Relaxed surfaces of CsNaTe6Mg8Sb2 (P-3m1)

Miller indices refer to the conventional cell with roughly a = 4.7 Å, c = 31.6 Å. A slab's termination, or an adsorbate's site, needn't be the most stable one. Unless it was free, the lattice is the bulk crystal's, which may come from another functional.

A (0001) slab (2 Cs, 16 Mg, 2 Na, 4 Sb and 12 Te atoms), relaxed in r2SCAN+rVV10:
36
Lattice="4.657 0 0 0 8.0662 0 0 0 48.2916" pbc="T T F"
Cs 0 8.035 8.642
Te 0 2.694 10.956
Te 2.329 6.71 11.016
Mg 2.329 1.394 12.026
Mg 0 5.324 12.014
Mg 0 2.683 14.351
Mg 2.329 6.729 14.382
Sb 0 5.374 14.747
Sb 2.329 1.349 14.765
Mg 2.329 1.34 17.563
Mg 0 5.366 17.552
Te 0 2.682 18.427
Te 2.329 6.713 18.416
Mg 0 2.689 21.203
Mg 2.329 6.721 21.196
Te 2.329 1.342 22.185
Te 0 5.378 22.183
Na 2.329 4.035 24.146
Na 0 8.064 24.146
Te 0 2.691 26.107
Te 2.329 6.721 26.109
Mg 2.329 1.344 27.088
Mg 0 5.378 27.095
Te 2.329 1.351 29.865
Te 0 5.386 29.876
Mg 0 2.693 30.729
Mg 2.329 6.733 30.74
Sb 0 2.684 33.527
Sb 2.329 6.725 33.544
Mg 2.329 1.35 33.94
Mg 0 5.37 33.91
Mg 0 2.639 36.266
Mg 2.329 6.776 36.278
Te 2.329 1.339 37.336
Te 0 5.39 37.276
Cs 2.329 4.065 39.65

A (01-12) slab (3 Cs, 24 Mg, 3 Na, 6 Sb and 18 Te atoms), relaxed in r2SCAN+rVV10 with the first 20 atoms held:
54
Lattice="4.657 0 0 0 32.9153 0 0 0 27.955" pbc="T T F"
Mg 2.329 20.002 11.945
Mg 0 13.902 12.1
Mg 2.329 29.606 12.29
Te 0 11.194 12.784
Sb 2.329 26.943 12.964
Te 2.329 15.206 13.157
Te 0 30.96 13.335
Mg 2.329 24.221 13.652
Mg 0 7.228 13.787
Cs 2.329 0.988 13.978
Na 0 17.446 13.978
Mg 0 27.664 14.168
Mg 2.329 10.671 14.303
Te 0 3.932 14.62
Te 2.329 19.686 14.798
Sb 2.329 7.949 14.991
Te 0 23.698 15.171
Mg 2.329 5.286 15.665
Mg 0 20.99 15.855
Mg 2.329 14.89 16.01
Sb 0 25.949 8.596
Te 2.329 10.143 8.881
Mg 2.329 12.808 9.15
Te 0 14.327 9.334
Mg 0 28.529 9.315
Te 2.329 30.09 9.51
Cs 0 0.134 9.749
Mg 2.329 5.82 10.218
Mg 0 23.78 10.208
Mg 2.329 26.217 10.195
Mg 0 9.74 10.341
Na 2.329 16.748 10.376
Te 2.329 3.009 10.695
Sb 0 6.916 10.98
Te 0 18.849 10.984
Te 2.329 22.768 11.258
Mg 0 4.223 11.83
Mg 0 30.669 16.125
Te 2.329 12.124 16.697
Te 0 16.043 16.971
Sb 0 27.976 16.975
Te 2.329 31.883 17.26
Na 2.329 18.144 17.579
Mg 0 25.152 17.614
Mg 0 11.112 17.747
Mg 2.329 29.072 17.737
Mg 2.329 8.675 17.76
Cs 0 1.842 18.206
Te 2.329 4.802 18.445
Mg 0 6.363 18.64
Te 0 20.565 18.621
Mg 2.329 22.084 18.805
Te 2.329 24.749 19.074
Sb 0 8.943 19.359

A (11-20) slab (5 Cs, 40 Mg, 5 Na, 10 Sb and 30 Te atoms), relaxed in r2SCAN+rVV10:
90
Lattice="8.0662 0 0 0 31.9116 0 0 0 25.6941" pbc="T T F"
Sb 5.523 6.476 7.749
Sb 2.543 25.435 7.749
Cs 0 0 7.824
Te 2.487 10.242 8.076
Te 5.579 21.67 8.076
Te 2.723 2.975 8.251
Mg 2.872 5.883 8.34
Mg 5.194 26.028 8.34
Te 5.344 28.937 8.251
Te 5.499 14.036 8.359
Te 2.567 17.876 8.359
Mg 4.821 8.988 8.617
Na 0 15.956 8.619
Mg 3.245 22.924 8.617
Mg 5.219 4.008 8.884
Mg 3.236 12.708 8.92
Mg 4.83 19.203 8.92
Mg 2.848 27.903 8.884
Cs 4.033 0 10.33
Sb 1.269 6.528 10.448
Mg 6.6 6.809 10.364
Mg 1.324 9.325 10.417
Na 4.033 15.956 10.441
Mg 6.742 22.586 10.417
Mg 1.466 25.102 10.364
Sb 6.797 25.383 10.448
Te 6.844 2.572 10.547
Te 6.622 10.067 10.51
Mg 6.701 12.924 10.533
Mg 1.365 18.988 10.533
Te 1.444 21.844 10.51
Te 1.222 29.34 10.547
Mg 1.398 3.752 10.633
Te 1.341 13.871 10.622
Te 6.726 18.041 10.622
Mg 6.669 28.159 10.633
Cs 0 0 12.847
Te 2.768 2.623 12.847
Mg 5.435 3.634 12.847
Sb 5.37 6.4 12.847
Mg 2.633 6.754 12.847
Mg 5.328 9.208 12.847
Te 2.63 10.102 12.847
Mg 2.749 12.931 12.847
Te 5.399 13.883 12.847
Na 0 15.956 12.847
Te 2.668 18.028 12.847
Mg 5.317 18.981 12.847
Te 5.437 21.809 12.847
Mg 2.738 22.704 12.847
Mg 5.433 25.158 12.847
Sb 2.696 25.512 12.847
Mg 2.631 28.278 12.847
Te 5.298 29.288 12.847
Te 6.844 2.572 15.147
Mg 1.398 3.752 15.061
Te 1.341 13.871 15.073
Te 6.726 18.041 15.073
Mg 6.669 28.159 15.061
Te 1.222 29.34 15.147
Sb 1.269 6.528 15.246
Te 6.622 10.067 15.184
Mg 6.701 12.924 15.161
Mg 1.365 18.988 15.161
Te 1.444 21.844 15.184
Sb 6.797 25.383 15.246
Mg 6.6 6.809 15.33
Mg 1.324 9.325 15.277
Na 4.033 15.956 15.253
Mg 6.742 22.586 15.277
Mg 1.466 25.102 15.33
Cs 4.033 0 15.364
Mg 5.219 4.008 16.81
Mg 3.236 12.708 16.774
Mg 4.83 19.203 16.774
Mg 2.848 27.903 16.81
Mg 4.821 8.988 17.077
Na 0 15.956 17.075
Mg 3.245 22.924 17.077
Te 5.499 14.036 17.335
Te 2.567 17.876 17.335
Te 2.723 2.975 17.443
Mg 2.872 5.883 17.354
Mg 5.194 26.028 17.354
Te 5.344 28.937 17.443
Te 2.487 10.242 17.618
Te 5.579 21.67 17.618
Cs 0 0 17.87
Sb 5.523 6.476 17.945
Sb 2.543 25.435 17.945

A (10-10) slab (6 Cs, 48 Mg, 6 Na, 12 Sb and 36 Te atoms), relaxed in r2SCAN+rVV10 with the first 40 atoms held:
108
Lattice="9.3141 0 0 0 31.9116 0 0 0 28.4793" pbc="T T F"
Cs 2.329 0 12.223
Cs 6.986 0 12.223
Na 2.329 15.956 12.223
Na 6.986 15.956 12.223
Te 0 2.696 13.567
Te 4.657 2.696 13.567
Mg 0 6.096 13.567
Mg 4.657 6.096 13.567
Te 0 10.187 13.567
Te 4.657 10.187 13.567
Mg 0 12.979 13.567
Mg 4.657 12.979 13.567
Te 0 17.926 13.567
Te 4.657 17.926 13.567
Mg 0 22.604 13.567
Mg 4.657 22.604 13.567
Sb 0 25.411 13.567
Sb 4.657 25.411 13.567
Mg 0 28.159 13.567
Mg 4.657 28.159 13.567
Mg 2.329 3.753 14.912
Mg 6.986 3.753 14.912
Sb 2.329 6.5 14.912
Sb 6.986 6.5 14.912
Mg 2.329 9.307 14.912
Mg 6.986 9.307 14.912
Te 2.329 13.986 14.912
Te 6.986 13.986 14.912
Mg 2.329 18.932 14.912
Mg 6.986 18.932 14.912
Te 2.329 21.725 14.912
Te 6.986 21.725 14.912
Mg 2.329 25.815 14.912
Mg 6.986 25.815 14.912
Te 2.329 29.215 14.912
Te 6.986 29.215 14.912
Cs 0 0 16.256
Cs 4.657 0 16.256
Na 0 15.956 16.256
Na 4.657 15.956 16.256
Cs 9.312 0.164 7.967
Na 9.309 16.195 8.757
Sb 2.328 25.381 9.104
Sb 6.986 25.378 9.104
Te 2.311 2.705 9.523
Te 7.003 2.706 9.529
Te 2.337 9.972 9.485
Te 6.977 9.967 9.487
Te 2.277 17.901 9.698
Te 7.037 17.907 9.708
Mg 2.319 5.524 9.772
Mg 6.994 5.524 9.776
Mg 2.375 22.858 10.102
Mg 6.94 22.856 10.105
Mg 2.389 12.447 10.437
Mg 6.925 12.445 10.43
Mg 2.333 27.662 10.523
Mg 6.982 27.661 10.521
Mg 0 25.14 10.705
Mg 4.657 25.243 10.706
Sb 0 6.436 10.78
Sb 4.656 6.394 10.774
Mg 0.001 9.292 10.846
Mg 4.653 18.632 10.832
Mg 0.002 3.61 10.906
Mg 4.655 3.563 10.877
Mg 4.656 9.251 10.853
Te 9.312 13.845 10.889
Te 4.659 13.947 10.94
Mg 0.005 18.834 10.926
Te 4.656 21.59 10.94
Te 0.001 21.725 10.912
Te 0 29.229 10.905
Te 4.658 29.195 10.95
Te 6.985 2.717 17.529
Te 6.987 10.322 17.539
Te 6.984 17.964 17.539
Te 2.329 2.683 17.574
Te 2.327 10.187 17.567
Mg 2.324 13.078 17.553
Mg 6.989 13.28 17.648
Te 2.331 18.066 17.59
Mg 2.327 22.62 17.634
Mg 6.987 22.66 17.626
Mg 2.326 28.302 17.574
Mg 6.988 28.348 17.602
Sb 2.328 25.475 17.699
Sb 6.987 25.518 17.705
Mg 6.985 6.669 17.773
Mg 2.328 6.771 17.775
Mg 9.31 4.25 17.956
Mg 4.661 4.251 17.958
Mg 4.718 19.467 18.049
Mg 9.254 19.465 18.043
Mg 4.703 9.056 18.374
Mg 9.268 9.054 18.377
Mg 0.009 26.388 18.707
Mg 4.648 26.388 18.703
Te 0.051 14.01 18.782
Te 4.606 14.005 18.772
Te 4.666 21.944 18.993
Te 9.305 21.94 18.994
Te 0.018 29.206 18.956
Te 4.639 29.206 18.95
Sb 0 6.531 19.376
Sb 4.656 6.534 19.375
Na 2.333 15.717 19.723
Cs 2.331 31.747 20.512

A (0001) slab (2 Cs, 16 Mg, 2 Na, 4 Sb and 12 Te atoms), relaxed in r2SCAN+rVV10:
36
Lattice="4.657 0 0 0 8.0662 0 0 0 48.2916" pbc="T T F"
Na 0 0.022 8.771
Te 0 2.64 10.232
Te 2.329 6.756 10.213
Mg 0 5.296 11.12
Mg 2.329 1.405 11.281
Te 0 5.385 13.895
Te 2.329 1.344 14.07
Mg 2.329 6.672 14.845
Mg 0 2.749 14.887
Mg 2.329 1.296 17.538
Sb 2.329 6.651 17.626
Sb 0 2.676 17.673
Mg 0 5.353 18.166
Mg 0 2.597 20.411
Mg 2.329 6.811 20.368
Te 0 5.378 21.329
Te 2.329 1.342 21.524
Cs 2.329 4.104 24.109
Cs 0 7.995 24.182
Te 0 2.691 26.767
Te 2.329 6.722 26.963
Mg 2.329 1.436 27.88
Mg 0 5.289 27.923
Mg 2.329 6.746 30.125
Sb 2.329 1.357 30.619
Sb 0 5.448 30.666
Mg 0 2.737 30.754
Mg 2.329 1.284 33.404
Mg 0 5.427 33.447
Te 0 2.689 34.221
Te 2.329 6.714 34.397
Mg 0 2.628 37.011
Mg 2.329 6.803 37.172
Te 2.329 1.393 38.06
Te 0 5.343 38.079
Na 2.329 4.011 39.52

A (10-10) slab (3 Cs, 24 Mg, 3 Na, 6 Sb and 18 Te atoms), relaxed in r2SCAN+rVV10 with the first 18 atoms held:
54
Lattice="4.657 0 0 0 31.9116 0 0 0 29.8237" pbc="T T F"
Mg 2.329 3.753 13.567
Sb 2.329 6.5 13.567
Mg 2.329 9.307 13.567
Te 2.329 13.986 13.567
Mg 2.329 18.932 13.567
Te 2.329 21.725 13.567
Mg 2.329 25.815 13.567
Te 2.329 29.215 13.567
Cs 0 0 14.912
Na 0 15.956 14.912
Te 2.329 2.696 16.256
Mg 2.329 6.096 16.256
Te 2.329 10.187 16.256
Mg 2.329 12.979 16.256
Te 2.329 17.926 16.256
Mg 2.329 22.604 16.256
Sb 2.329 25.411 16.256
Mg 2.329 28.159 16.256
Te 2.329 10.301 8.128
Te 2.329 2.902 8.347
Mg 2.329 5.659 8.433
Mg 2.329 12.762 9.136
Sb 0 6.629 9.347
Mg 0 9.469 9.372
Mg 0 3.778 9.707
Te 0 14.128 9.779
Cs 2.329 0.124 10.624
Na 2.329 16.185 11.241
Sb 0 25.519 11.873
Mg 0 6.874 12.103
Te 0 10.128 12.218
Te 0 2.627 12.346
Mg 0 13.014 12.364
Te 0 18.002 12.395
Mg 0 27.892 12.948
Mg 0 23.09 13.042
Mg 0 8.821 16.782
Mg 0 4.02 16.876
Te 0 13.91 17.429
Mg 0 18.898 17.46
Te 0 29.285 17.477
Te 0 21.784 17.606
Mg 0 25.038 17.721
Sb 0 6.392 17.95
Na 2.329 15.727 18.583
Cs 2.329 31.787 19.2
Te 0 17.784 20.045
Mg 0 28.134 20.116
Mg 0 22.443 20.452
Sb 0 25.282 20.477
Mg 2.329 19.149 20.688
Mg 2.329 26.253 21.39
Te 2.329 29.009 21.477
Te 2.329 21.61 21.696

A (01-12) slab (5 Cs, 40 Mg, 5 Na, 10 Sb and 30 Te atoms), relaxed in r2SCAN+rVV10 with the first 34 atoms held:
90
Lattice="4.657 0 0 0 32.9153 0 0 0 35.7753" pbc="T T F"
Mg 0 27.664 14.168
Mg 2.329 10.671 14.303
Te 0 3.932 14.62
Te 2.329 19.686 14.798
Sb 2.329 7.949 14.991
Te 0 23.698 15.171
Mg 2.329 5.286 15.665
Mg 0 20.99 15.855
Mg 2.329 14.89 16.01
Mg 0 30.595 16.201
Te 2.329 12.182 16.695
Sb 0 27.931 16.874
Te 0 16.195 17.067
Te 2.329 31.948 17.245
Mg 0 25.209 17.562
Mg 2.329 8.217 17.697
Cs 0 1.977 17.888
Na 2.329 18.434 17.888
Mg 2.329 28.652 18.078
Mg 0 11.659 18.213
Te 2.329 4.92 18.53
Te 0 20.674 18.708
Sb 0 8.938 18.901
Te 2.329 24.686 19.081
Mg 0 6.274 19.575
Mg 2.329 21.979 19.765
Mg 0 15.878 19.92
Mg 2.329 31.583 20.111
Te 0 13.171 20.605
Sb 2.329 28.919 20.784
Te 2.329 17.183 20.977
Te 0 0.021 21.155
Mg 2.329 26.198 21.472
Mg 0 9.205 21.607
Sb 0 25.86 8.535
Te 2.329 10.212 8.868
Mg 2.329 12.852 9.277
Te 0 14.365 9.529
Mg 0 28.411 9.483
Te 2.329 30.033 9.547
Cs 0 0.078 9.728
Mg 2.329 26.094 10.087
Mg 2.329 5.799 10.165
Mg 0 9.771 10.317
Mg 0 23.76 10.283
Na 2.329 16.744 10.406
Te 2.329 3.013 10.69
Sb 0 6.925 10.873
Te 0 18.822 11.027
Te 2.329 22.787 11.409
Mg 0 4.244 11.833
Mg 2.329 19.976 12.009
Mg 0 13.919 12.309
Mg 2.329 29.706 12.344
Te 0 11.158 12.816
Sb 2.329 26.99 12.779
Te 2.329 15.194 13.251
Te 0 30.997 13.369
Mg 0 7.388 13.643
Mg 2.329 24.366 13.772
Cs 2.329 1.007 13.946
Na 0 17.544 13.959
Cs 2.329 2.946 21.83
Na 0 19.324 21.816
Mg 2.329 12.503 22.003
Mg 0 29.481 22.132
Te 0 5.872 22.406
Te 2.329 21.675 22.524
Sb 2.329 9.879 22.996
Te 0 25.711 22.959
Mg 2.329 7.162 23.432
Mg 0 22.95 23.467
Mg 2.329 16.893 23.767
Mg 0 32.624 23.942
Te 2.329 14.082 24.366
Te 0 18.047 24.748
Sb 0 29.944 24.902
Te 2.329 0.94 25.085
Na 2.329 20.124 25.369
Mg 0 13.109 25.492
Mg 0 27.097 25.458
Mg 2.329 31.07 25.61
Mg 2.329 10.775 25.689
Cs 0 3.875 26.047
Te 2.329 6.836 26.229
Te 0 22.504 26.246
Mg 0 8.458 26.292
Mg 2.329 24.017 26.498
Te 2.329 26.656 26.907
Sb 0 11.009 27.24
